Relaxed structures from a DFT study of Ge on Si's site at the single Shockley stacking fault (4,2) on (0001) in SiC (P63mc)

They can include metastable forms and reference structures, such as a clean host or a free molecule. Learned potentials proposed many of the starting structures, and made any amorphous part.

A guest at one site (C144GeSi143), relaxed in r2SCAN:
288
Lattice="9.2357 -5.3322 0 0 10.6644 0 -1.5393 -0.8887 30.214" pbc="T T T"
Si 4.618 -2.666 0.001
Si 7.696 -2.666 0.001
Si 0 0 0.001
Si 3.078 0 0.001
Si 6.157 0 0.001
Si 1.539 2.666 0.001
Si 4.618 2.666 0.001
Si 7.696 2.666 0.001
Si 0 5.332 0.001
Si 3.078 5.332 0.001
Si 6.157 5.332 0.001
Si 1.539 7.998 0.001
C 4.618 -2.666 1.894
C 7.696 -2.666 1.894
C 0 0 1.894
C 3.078 0 1.894
C 6.157 0 1.894
C 1.539 2.666 1.894
C 4.618 2.666 1.894
C 7.696 2.666 1.894
C 0 5.332 1.894
C 3.078 5.332 1.894
C 6.157 5.332 1.894
C 1.539 7.998 1.894
Si 6.157 -3.555 2.519
Si 1.539 -0.889 2.519
Si 4.618 -0.889 2.519
Si 7.696 -0.889 2.519
Si 0 1.777 2.519
Si 3.078 1.777 2.519
Si 6.157 1.777 2.519
Si 1.539 4.443 2.519
Si 4.618 4.443 2.519
Si 7.696 4.443 2.519
Si 0 7.109 2.519
Si 3.078 7.109 2.519
C 6.157 -3.555 4.406
C 1.539 -0.889 4.406
C 4.618 -0.889 4.406
C 7.696 -0.889 4.406
C 0 1.777 4.406
C 3.078 1.777 4.406
C 6.157 1.777 4.406
C 1.539 4.443 4.406
C 4.618 4.443 4.406
C 7.696 4.443 4.406
C 0 7.11 4.406
C 3.078 7.109 4.406
Si 7.696 -4.444 5.033
Si 3.078 -1.778 5.033
Si 6.157 -1.777 5.033
Si 1.539 0.889 5.033
Si 4.618 0.888 5.033
Si 7.696 0.889 5.033
Si 0 3.555 5.033
Si 3.078 3.555 5.033
Si 6.157 3.555 5.033
Si 1.539 6.221 5.033
Si 4.618 6.221 5.033
Si 0 8.887 5.033
C 7.696 -4.444 6.92
C 3.079 -1.778 6.92
C 6.157 -1.777 6.92
C 1.539 0.889 6.92
C 4.618 0.888 6.92
C 7.696 0.889 6.92
C 0 3.555 6.92
C 3.078 3.555 6.92
C 6.156 3.554 6.92
C 1.539 6.221 6.92
C 4.618 6.22 6.92
C 0 8.887 6.92
Si 4.619 -2.667 7.551
Si 7.696 -2.666 7.551
Si 0 0 7.552
Si 3.078 0 7.551
Si 6.157 0 7.552
Si 1.539 2.666 7.551
Si 4.617 2.665 7.551
Si 7.696 2.666 7.551
Si 0 5.333 7.551
Si 3.078 5.332 7.552
Si 6.157 5.332 7.551
Si 1.539 7.998 7.551
C 4.62 -2.668 9.443
C 7.697 -2.666 9.445
C 0 0 9.445
C 3.078 -0.001 9.445
C 6.157 0 9.446
C 1.538 2.666 9.445
C 4.615 2.665 9.443
C 7.696 2.666 9.445
C 0 5.335 9.443
C 3.078 5.332 9.446
C 6.157 5.331 9.445
C 1.539 7.999 9.445
Si 7.696 -4.444 10.07
Si 3.081 -1.779 10.066
Si 6.158 -1.778 10.07
Si 1.539 0.888 10.07
Si 4.617 0.888 10.07
Si 7.696 0.89 10.07
Si 0 3.558 10.066
Si 3.077 3.554 10.07
Si 6.154 3.553 10.066
Si 1.539 6.222 10.07
Si 4.618 6.22 10.07
Si 0 8.887 10.07
C 7.697 -4.444 11.959
C 3.085 -1.782 11.951
C 6.159 -1.778 11.959
C 1.538 0.888 11.959
C 4.616 0.887 11.958
C 7.696 0.891 11.959
C 0 3.563 11.951
C 3.076 3.554 11.959
C 6.15 3.551 11.951
C 1.54 6.223 11.959
C 4.619 6.219 11.959
C 0 8.888 11.959
Si 6.158 -3.556 12.587
Si 1.549 -0.895 12.576
Si 4.62 -0.891 12.585
Si 7.696 -0.886 12.585
Si 0 1.789 12.576
Si 3.077 1.777 12.587
Si 6.154 1.776 12.585
Si 1.539 4.446 12.585
Si 4.615 4.442 12.585
Si 7.686 4.438 12.576
Si 0 7.111 12.587
Si 3.081 7.108 12.585
C 6.159 -3.556 14.477
C 1.595 -0.921 14.453
C 4.627 -0.892 14.475
C 7.695 -0.879 14.475
C 0 1.842 14.453
C 3.076 1.776 14.477
C 6.149 1.771 14.475
C 4.609 4.44 14.475
C 7.64 4.411 14.453
C 1.541 4.453 14.475
C 0 7.112 14.477
C 3.086 7.103 14.475
Si 4.62 -2.668 15.104
Si 7.691 -2.652 15.102
Ge 0 0 15.103
Si 3.093 -0.003 15.102
Si 6.157 0 15.103
Si 1.544 2.68 15.102
Si 4.615 2.664 15.104
Si 7.686 2.655 15.102
Si 0 5.335 15.104
Si 3.078 5.332 15.103
Si 6.142 5.329 15.102
Si 1.549 7.987 15.102
C 4.618 -2.666 16.993
C 7.697 -2.667 16.992
C 3.078 0 16.992
C 6.157 0 16.992
C 1.539 2.666 16.992
C 4.618 2.666 16.993
C 7.697 2.666 16.992
C 0 5.332 16.993
C 3.079 5.332 16.992
C 6.157 5.332 16.992
C 1.539 7.998 16.992
C 0 0 17.061
Si 7.691 -4.44 17.639
Si 3.078 -1.778 17.625
Si 6.157 -1.777 17.625
Si 1.545 0.892 17.639
Si 4.618 0.888 17.625
Si 7.696 0.888 17.625
Si 0 3.554 17.625
Si 3.079 3.555 17.625
Si 6.157 3.555 17.625
Si 1.539 6.22 17.625
Si 4.617 6.221 17.625
Si 0 8.88 17.639
C 7.692 -4.441 19.529
C 3.078 -1.777 19.52
C 6.157 -1.777 19.519
C 1.544 0.891 19.529
C 4.618 0.889 19.519
C 7.696 0.888 19.519
C 0 3.554 19.52
C 3.079 3.555 19.519
C 6.158 3.555 19.52
C 1.539 6.22 19.519
C 4.617 6.221 19.519
C 0 8.882 19.529
Si 4.618 -2.666 20.144
Si 7.695 -2.665 20.147
Si 0 0 20.146
Si 3.08 0 20.148
Si 6.157 0 20.144
Si 1.54 2.668 20.148
Si 4.618 2.666 20.144
Si 7.696 2.664 20.148
Si 0 5.332 20.144
Si 3.079 5.332 20.144
Si 6.155 5.332 20.148
Si 1.54 7.996 20.148
C 4.618 -2.667 22.032
C 7.696 -2.665 22.034
C 0 0 22.033
C 3.08 -0.001 22.034
C 6.157 0 22.032
C 1.539 2.667 22.034
C 4.618 2.666 22.032
C 7.695 2.665 22.034
C 0 5.332 22.032
C 3.079 5.332 22.032
C 6.156 5.331 22.034
C 1.54 7.997 22.034
Si 6.157 -3.555 22.664
Si 1.54 -0.889 22.665
Si 4.619 -0.889 22.664
Si 7.697 -0.888 22.664
Si 0 1.778 22.665
Si 3.079 1.777 22.664
Si 6.157 1.777 22.664
Si 1.539 4.444 22.664
Si 4.617 4.443 22.664
Si 7.696 4.443 22.665
Si 0 7.109 22.664
Si 3.079 7.109 22.665
C 6.157 -3.555 24.557
C 1.539 -0.889 24.558
C 4.618 -0.889 24.558
C 7.697 -0.888 24.558
C 0 1.777 24.558
C 3.079 1.777 24.557
C 6.157 1.777 24.558
C 1.539 4.444 24.558
C 4.617 4.443 24.558
C 7.696 4.443 24.558
C 0 7.109 24.557
C 3.079 7.109 24.558
Si 4.618 -2.666 25.182
Si 7.696 -2.666 25.182
Si 0 0 25.182
Si 3.079 0 25.182
Si 6.157 0 25.182
Si 1.539 2.666 25.182
Si 4.618 2.666 25.182
Si 7.696 2.666 25.182
Si 0 5.332 25.182
Si 3.079 5.332 25.182
Si 6.157 5.332 25.182
Si 1.539 7.998 25.182
C 4.618 -2.666 27.07
C 7.696 -2.666 27.07
C 0 0 27.07
C 3.079 0 27.07
C 6.157 0 27.07
C 1.539 2.666 27.07
C 4.618 2.666 27.07
C 7.696 2.666 27.07
C 0 5.332 27.07
C 3.079 5.332 27.07
C 6.157 5.332 27.07
C 1.539 7.998 27.07
Si 7.696 -4.444 27.696
Si 3.079 -1.778 27.696
Si 6.157 -1.778 27.696
Si 1.539 0.889 27.696
Si 4.618 0.888 27.696
Si 7.696 0.889 27.696
Si 0 3.555 27.696
Si 3.079 3.555 27.696
Si 6.157 3.555 27.696
Si 1.539 6.221 27.696
Si 4.618 6.221 27.696
Si 0 8.887 27.696
C 7.696 -4.444 29.584
C 3.078 -1.778 29.584
C 6.157 -1.778 29.584
C 1.539 0.889 29.584
C 4.618 0.889 29.584
C 7.696 0.889 29.584
C 0 3.555 29.584
C 3.078 3.555 29.584
C 6.157 3.555 29.584
C 1.539 6.221 29.584
C 4.618 6.221 29.584
C 0 8.887 29.584

A guest at one site (C144GeSi143), relaxed in r2SCAN:
288
Lattice="9.2357 -5.3322 0 0 10.6644 0 -1.5393 -0.8887 30.214" pbc="T T T"
Si 4.619 -2.667 0.002
Si 7.697 -2.667 0.002
Si 0.001 -0.001 0.002
Si 3.079 -0.001 0.002
Si 6.158 -0.001 0.002
Si 1.54 2.665 0.002
Si 4.619 2.665 0.002
Si 7.697 2.665 0.002
Si 0.001 5.332 0.002
Si 3.079 5.331 0.002
Si 6.158 5.332 0.002
Si 1.54 7.998 0.002
C 4.619 -2.667 1.895
C 7.697 -2.667 1.895
C 0.001 -0.001 1.895
C 3.079 -0.001 1.895
C 6.158 -0.001 1.895
C 1.54 2.665 1.895
C 4.619 2.665 1.895
C 7.697 2.665 1.895
C 0.001 5.331 1.895
C 3.079 5.331 1.895
C 6.158 5.331 1.895
C 1.54 7.998 1.895
Si 6.158 -3.556 2.52
Si 1.54 -0.889 2.52
Si 4.619 -0.889 2.52
Si 7.697 -0.889 2.52
Si 0.001 1.777 2.52
Si 3.079 1.777 2.52
Si 6.158 1.777 2.52
Si 1.54 4.443 2.52
Si 4.619 4.443 2.52
Si 7.697 4.443 2.52
Si 0.001 7.109 2.52
Si 3.079 7.109 2.52
C 6.158 -3.556 4.407
C 1.54 -0.889 4.407
C 4.619 -0.889 4.407
C 7.697 -0.889 4.407
C 0.001 1.777 4.407
C 3.079 1.777 4.407
C 6.158 1.777 4.407
C 1.54 4.443 4.407
C 4.619 4.443 4.407
C 7.697 4.443 4.407
C 0.001 7.109 4.407
C 3.079 7.109 4.407
Si 7.697 -4.444 5.034
Si 3.079 -1.778 5.034
Si 6.158 -1.778 5.034
Si 1.54 0.888 5.034
Si 4.619 0.888 5.034
Si 7.697 0.888 5.034
Si 0.001 3.554 5.034
Si 3.079 3.554 5.034
Si 6.158 3.554 5.034
Si 1.54 6.22 5.034
Si 4.619 6.22 5.034
Si 0.001 8.886 5.034
C 7.697 -4.444 6.921
C 3.079 -1.778 6.921
C 6.158 -1.778 6.921
C 1.54 0.888 6.921
C 4.619 0.888 6.921
C 7.697 0.888 6.921
C 0.001 3.554 6.921
C 3.079 3.554 6.921
C 6.158 3.554 6.921
C 1.54 6.22 6.921
C 4.619 6.22 6.921
C 0.001 8.886 6.921
Si 4.619 -2.667 7.552
Si 7.697 -2.667 7.552
Si 0.001 -0.001 7.552
Si 3.079 -0.001 7.552
Si 6.158 -0.001 7.552
Si 1.54 2.665 7.552
Si 4.618 2.665 7.552
Si 7.697 2.665 7.553
Si 0.001 5.331 7.552
Si 3.079 5.331 7.552
Si 6.158 5.331 7.552
Si 1.54 7.998 7.552
C 4.619 -2.667 9.446
C 7.698 -2.667 9.445
C 0.001 -0.001 9.446
C 3.079 -0.001 9.446
C 6.158 -0.001 9.446
C 1.54 2.665 9.445
C 4.618 2.665 9.445
C 7.697 2.665 9.446
C 0.001 5.332 9.446
C 3.079 5.332 9.446
C 6.158 5.331 9.446
C 1.54 7.998 9.445
Si 7.697 -4.444 10.07
Si 3.079 -1.778 10.07
Si 6.159 -1.779 10.069
Si 1.54 0.888 10.07
Si 4.618 0.888 10.07
Si 7.697 0.888 10.071
Si 0.001 3.554 10.07
Si 3.079 3.554 10.07
Si 6.157 3.553 10.069
Si 1.54 6.221 10.07
Si 4.618 6.22 10.071
Si 0.001 8.886 10.07
C 7.697 -4.445 11.958
C 3.08 -1.778 11.958
C 6.16 -1.779 11.956
C 1.54 0.888 11.958
C 4.618 0.887 11.958
C 7.697 0.888 11.959
C 0.001 3.554 11.958
C 3.079 3.554 11.958
C 6.155 3.553 11.956
C 1.54 6.223 11.956
C 4.618 6.22 11.959
C 0 8.887 11.958
Si 6.159 -3.556 12.585
Si 1.54 -0.889 12.585
Si 4.622 -0.891 12.582
Si 7.698 -0.89 12.585
Si 0.001 1.777 12.585
Si 3.079 1.777 12.585
Si 6.157 1.776 12.585
Si 1.54 4.446 12.582
Si 4.617 4.442 12.585
Si 7.694 4.441 12.582
Si 0 7.11 12.585
Si 3.079 7.11 12.586
C 6.159 -3.557 14.474
C 1.54 -0.889 14.475
C 4.625 -0.893 14.467
C 7.699 -0.89 14.474
C 0.001 1.776 14.475
C 3.078 1.776 14.475
C 6.156 1.775 14.474
C 4.616 4.442 14.474
C 7.69 4.439 14.467
C 1.54 4.451 14.467
C 0 7.111 14.474
C 3.08 7.111 14.474
Si 4.621 -2.668 15.1
Si 7.698 -2.668 15.102
Si -0.009 -0.006 15.091
Si 3.088 -0.006 15.091
Si 6.16 -0.002 15.1
Si 1.54 2.676 15.091
Si 4.617 2.665 15.102
Si 7.694 2.664 15.1
Si 0.001 5.335 15.1
Si 3.079 5.335 15.1
Si 6.155 5.33 15.1
Si 1.54 7.999 15.102
C 4.626 -2.673 16.989
C 7.7 -2.668 16.991
C -0.056 -0.033 16.967
C 3.135 -0.033 16.967
C 6.167 -0.004 16.989
C 1.54 2.73 16.967
C 4.615 2.664 16.991
C 7.689 2.659 16.989
C -0.001 5.342 16.989
C 3.081 5.341 16.99
C 6.148 5.328 16.989
C 1.54 8.001 16.992
Si 7.682 -4.448 17.621
Si 3.09 -1.789 17.621
Si 6.161 -1.78 17.622
Ge 1.54 0.888 17.623
Si 4.633 0.884 17.621
Si 7.697 0.888 17.622
Si -0.003 3.569 17.621
Si 3.083 3.569 17.621
Si 6.154 3.552 17.622
Si 1.54 6.224 17.622
Si 4.618 6.22 17.622
Si -0.011 8.876 17.621
C 7.697 -4.445 19.517
C 3.08 -1.777 19.517
C 6.158 -1.778 19.517
C 4.618 0.887 19.517
C 7.697 0.888 19.517
C 0.001 3.555 19.517
C 3.078 3.555 19.517
C 6.157 3.554 19.517
C 1.54 6.221 19.517
C 4.618 6.22 19.517
C 0 8.887 19.517
C 1.54 0.888 19.586
Si 4.619 -2.667 20.143
Si 7.698 -2.667 20.142
Si 6.158 -0.001 20.143
Si 4.617 2.665 20.142
Si 7.696 2.665 20.143
Si 0.001 5.333 20.143
Si 3.079 5.333 20.143
Si 6.157 5.331 20.143
Si 1.54 7.999 20.142
Si -0.006 -0.004 20.158
Si 3.085 -0.004 20.157
Si 1.54 2.673 20.158
C 4.619 -2.667 22.031
C 7.697 -2.667 22.03
C -0.004 -0.003 22.041
C 3.083 -0.003 22.041
C 6.158 -0.001 22.031
C 1.54 2.671 22.041
C 4.618 2.665 22.03
C 7.696 2.665 22.031
C 0.001 5.332 22.031
C 3.079 5.332 22.031
C 6.157 5.331 22.031
C 1.54 7.998 22.031
Si 6.158 -3.556 22.663
Si 1.54 -0.89 22.667
Si 4.621 -0.891 22.668
Si 7.697 -0.889 22.663
Si 0 1.777 22.667
Si 3.08 1.777 22.667
Si 6.157 1.776 22.663
Si 1.54 4.446 22.668
Si 4.618 4.443 22.663
Si 7.694 4.441 22.668
Si 0 7.11 22.663
Si 3.079 7.11 22.663
C 6.158 -3.556 24.557
C 1.54 -0.89 24.559
C 4.62 -0.89 24.56
C 7.697 -0.889 24.557
C 0 1.777 24.559
C 3.079 1.777 24.559
C 6.157 1.776 24.557
C 1.54 4.445 24.56
C 4.618 4.443 24.557
C 7.695 4.442 24.56
C 0 7.109 24.557
C 3.079 7.109 24.557
Si 4.619 -2.667 25.183
Si 7.697 -2.667 25.183
Si 0 -0.001 25.183
Si 3.08 -0.001 25.183
Si 6.158 -0.001 25.183
Si 1.54 2.666 25.183
Si 4.619 2.666 25.183
Si 7.696 2.665 25.183
Si 0 5.332 25.183
Si 3.079 5.332 25.183
Si 6.157 5.331 25.183
Si 1.54 7.997 25.183
C 4.619 -2.667 27.071
C 7.697 -2.667 27.07
C 0 -0.001 27.071
C 3.079 -0.001 27.071
C 6.158 0 27.071
C 1.54 2.666 27.071
C 4.619 2.666 27.07
C 7.697 2.665 27.071
C 0 5.332 27.071
C 3.079 5.332 27.071
C 6.157 5.332 27.071
C 1.54 7.997 27.07
Si 7.697 -4.444 27.697
Si 3.079 -1.778 27.697
Si 6.158 -1.778 27.697
Si 1.54 0.888 27.697
Si 4.619 0.888 27.697
Si 7.697 0.888 27.698
Si 0 3.554 27.697
Si 3.079 3.554 27.697
Si 6.158 3.554 27.697
Si 1.54 6.22 27.697
Si 4.618 6.22 27.698
Si 0.001 8.886 27.697
C 7.697 -4.444 29.585
C 3.079 -1.778 29.585
C 6.158 -1.778 29.585
C 1.54 0.888 29.585
C 4.619 0.888 29.584
C 7.697 0.888 29.585
C 0.001 3.554 29.584
C 3.079 3.554 29.584
C 6.158 3.554 29.585
C 1.54 6.22 29.585
C 4.619 6.22 29.585
C 0.001 8.886 29.585

A guest at one site (C144GeSi143), relaxed in r2SCAN:
288
Lattice="9.2357 -5.3322 0 0 10.6644 0 -1.5393 -0.8887 30.214" pbc="T T T"
Si 4.618 -2.666 0
Si 7.696 -2.666 0
Si 0 0 0
Si 3.078 0 0
Si 6.157 0 0
Si 1.539 2.666 0
Si 4.618 2.666 0
Si 7.696 2.666 0
Si 0 5.332 0
Si 3.078 5.332 0
Si 6.157 5.332 0
Si 1.539 7.998 0
C 4.618 -2.666 1.893
C 7.696 -2.666 1.893
C 0 0 1.893
C 3.078 0 1.893
C 6.157 0 1.893
C 1.539 2.666 1.893
C 4.618 2.666 1.893
C 7.696 2.666 1.893
C 0 5.332 1.893
C 3.078 5.332 1.893
C 6.157 5.332 1.893
C 1.539 7.998 1.893
Si 6.157 -3.555 2.517
Si 1.539 -0.889 2.518
Si 4.618 -0.889 2.518
Si 7.696 -0.889 2.517
Si 0 1.777 2.518
Si 3.078 1.777 2.518
Si 6.157 1.777 2.518
Si 1.539 4.443 2.518
Si 4.618 4.443 2.518
Si 7.696 4.443 2.517
Si 0 7.109 2.517
Si 3.078 7.11 2.517
C 6.157 -3.555 4.404
C 1.539 -0.889 4.406
C 4.618 -0.889 4.406
C 7.697 -0.889 4.405
C 0 1.777 4.406
C 3.078 1.777 4.406
C 6.157 1.777 4.406
C 1.539 4.443 4.406
C 4.618 4.443 4.406
C 7.696 4.443 4.405
C 0 7.109 4.404
C 3.078 7.11 4.405
Si 7.696 -4.444 5.031
Si 3.078 -1.778 5.032
Si 6.157 -1.778 5.031
Si 1.539 0.888 5.032
Si 4.618 0.888 5.032
Si 7.697 0.888 5.031
Si 0 3.554 5.032
Si 3.078 3.555 5.032
Si 6.157 3.554 5.032
Si 1.539 6.221 5.031
Si 4.618 6.221 5.031
Si 0 8.886 5.031
C 7.695 -4.444 6.918
C 3.078 -1.777 6.92
C 6.158 -1.779 6.918
C 1.538 0.888 6.92
C 4.619 0.888 6.92
C 7.698 0.888 6.918
C 0 3.554 6.92
C 3.078 3.555 6.92
C 6.157 3.554 6.92
C 1.539 6.222 6.918
C 4.618 6.222 6.918
C -0.001 8.885 6.918
Si -0.003 -0.002 7.548
Si 6.16 -0.002 7.548
Si 3.078 5.336 7.548
Si 4.618 -2.666 7.551
Si 7.697 -2.667 7.551
Si 3.078 0 7.552
Si 1.539 2.666 7.552
Si 4.618 2.666 7.552
Si 7.696 2.665 7.551
Si 0.001 5.332 7.551
Si 6.156 5.332 7.551
Si 1.539 7.999 7.551
C 4.619 -2.664 9.445
C 7.698 -2.668 9.445
C -0.007 -0.004 9.438
C 3.079 0 9.446
C 6.164 -0.004 9.438
C 1.54 2.665 9.446
C 4.617 2.665 9.446
C 7.695 2.664 9.445
C 0.002 5.332 9.445
C 3.079 5.34 9.438
C 6.155 5.332 9.445
C 1.538 8 9.445
Si 7.694 -4.446 10.07
Si 3.079 -1.777 10.071
Si 6.16 -1.779 10.07
Si 1.529 0.883 10.06
Si 4.628 0.883 10.06
Si 7.699 0.887 10.07
Si 0.001 3.554 10.071
Si 3.078 3.566 10.06
Si 6.156 3.554 10.071
Si 1.539 6.224 10.07
Si 4.618 6.224 10.07
Si -0.003 8.885 10.07
C 1.483 0.856 11.937
C 4.674 0.856 11.937
C 3.078 3.619 11.937
C 7.687 -4.447 11.959
C 3.078 -1.775 11.96
C 6.164 -1.784 11.959
C 7.706 0.885 11.959
C 0.002 3.553 11.96
C 6.155 3.553 11.96
C 1.537 6.23 11.959
C 4.62 6.23 11.959
C -0.007 8.88 11.959
Si 6.157 -3.555 12.588
Si 1.529 -0.9 12.586
Si 4.628 -0.9 12.586
Si 7.699 -0.891 12.588
Si -0.015 1.774 12.586
Ge 3.079 1.777 12.589
Si 6.172 1.774 12.586
Si 7.694 4.442 12.588
Si 1.534 4.457 12.586
Si 4.623 4.457 12.586
Si 0 7.109 12.588
Si 3.078 7.112 12.588
C 6.157 -3.555 14.478
C 1.54 -0.889 14.477
C 4.617 -0.889 14.477
C 7.696 -0.889 14.478
C 0 1.777 14.477
C 3.079 1.777 14.547
C 6.157 1.777 14.477
C 1.539 4.443 14.477
C 4.618 4.443 14.477
C 7.696 4.443 14.478
C 0 7.109 14.478
C 3.079 7.109 14.478
Si 4.618 -2.667 15.105
Si 7.696 -2.666 15.105
Si 0 0 15.105
Si 3.079 -0.007 15.119
Si 6.157 0 15.105
Si 1.533 2.669 15.119
Si 4.624 2.669 15.119
Si 7.697 2.666 15.105
Si 0 5.332 15.105
Si 3.078 5.332 15.105
Si 6.157 5.332 15.105
Si 1.539 7.998 15.105
C 4.618 -2.667 16.994
C 7.696 -2.666 16.994
C 0 0 16.994
C 3.078 -0.005 17.004
C 6.157 0 16.994
C 1.535 2.668 17.004
C 4.622 2.668 17.004
C 7.697 2.666 16.994
C -0.001 5.332 16.994
C 3.078 5.332 16.994
C 6.158 5.332 16.994
C 1.539 7.997 16.994
Si 7.696 -4.443 17.625
Si 3.078 -1.781 17.63
Si 6.156 -1.778 17.625
Si 1.538 0.888 17.629
Si 4.618 0.888 17.629
Si 7.696 0.889 17.625
Si -0.003 3.556 17.63
Si 3.078 3.555 17.629
Si 6.16 3.556 17.63
Si 1.539 6.22 17.625
Si 4.618 6.22 17.625
Si 0 8.887 17.625
C 7.696 -4.443 19.519
C 3.078 -1.78 19.522
C 6.157 -1.778 19.519
C 1.539 0.888 19.521
C 4.618 0.888 19.521
C 7.696 0.889 19.519
C -0.002 3.556 19.522
C 3.078 3.555 19.521
C 6.159 3.556 19.522
C 1.539 6.22 19.519
C 4.618 6.22 19.519
C 0 8.887 19.519
Si 4.618 -2.667 20.145
Si 7.696 -2.666 20.145
Si 0 0 20.145
Si 3.078 -0.001 20.145
Si 6.157 0 20.145
Si 1.539 2.666 20.145
Si 4.618 2.666 20.145
Si 7.697 2.666 20.145
Si -0.001 5.333 20.145
Si 3.078 5.332 20.145
Si 6.158 5.333 20.145
Si 1.539 7.997 20.145
C 4.618 -2.667 22.032
C 7.696 -2.666 22.032
C 0 0 22.032
C 3.078 0 22.032
C 6.157 0 22.032
C 1.539 2.666 22.032
C 4.618 2.666 22.032
C 7.697 2.666 22.032
C 0 5.332 22.032
C 3.078 5.332 22.032
C 6.157 5.332 22.032
C 1.539 7.998 22.032
Si 6.157 -3.555 22.664
Si 1.539 -0.889 22.663
Si 4.618 -0.889 22.663
Si 7.696 -0.889 22.663
Si 0 1.777 22.663
Si 3.078 1.777 22.663
Si 6.157 1.777 22.663
Si 1.539 4.443 22.663
Si 4.618 4.443 22.663
Si 7.696 4.443 22.663
Si 0 7.109 22.664
Si 3.078 7.109 22.663
C 6.157 -3.555 24.557
C 1.539 -0.889 24.556
C 4.618 -0.889 24.556
C 7.696 -0.889 24.557
C 0 1.777 24.556
C 3.078 1.777 24.556
C 6.157 1.777 24.556
C 1.539 4.443 24.556
C 4.618 4.443 24.556
C 7.696 4.443 24.557
C 0 7.109 24.557
C 3.078 7.109 24.557
Si 4.618 -2.666 25.181
Si 7.696 -2.666 25.181
Si 0 0 25.181
Si 3.078 0 25.181
Si 6.157 0 25.181
Si 1.539 2.666 25.181
Si 4.618 2.666 25.181
Si 7.696 2.666 25.181
Si 0 5.332 25.181
Si 3.078 5.332 25.181
Si 6.157 5.332 25.181
Si 1.539 7.998 25.181
C 4.618 -2.666 27.069
C 7.696 -2.666 27.069
C 0 0 27.069
C 3.078 0 27.069
C 6.157 0 27.069
C 1.539 2.666 27.069
C 4.618 2.666 27.069
C 7.696 2.666 27.069
C 0 5.332 27.069
C 3.078 5.332 27.069
C 6.157 5.332 27.069
C 1.539 7.998 27.069
Si 7.696 -4.444 27.695
Si 3.078 -1.778 27.695
Si 6.157 -1.778 27.695
Si 1.539 0.888 27.695
Si 4.618 0.888 27.695
Si 7.696 0.888 27.695
Si 0 3.554 27.695
Si 3.078 3.555 27.695
Si 6.157 3.555 27.695
Si 1.539 6.221 27.695
Si 4.618 6.221 27.695
Si 0 8.887 27.695
C 7.696 -4.444 29.583
C 3.078 -1.778 29.583
C 6.157 -1.778 29.583
C 1.539 0.888 29.583
C 4.618 0.888 29.583
C 7.696 0.888 29.583
C 0 3.554 29.583
C 3.078 3.554 29.583
C 6.157 3.555 29.583
C 1.539 6.221 29.583
C 4.618 6.221 29.583
C 0 8.887 29.583
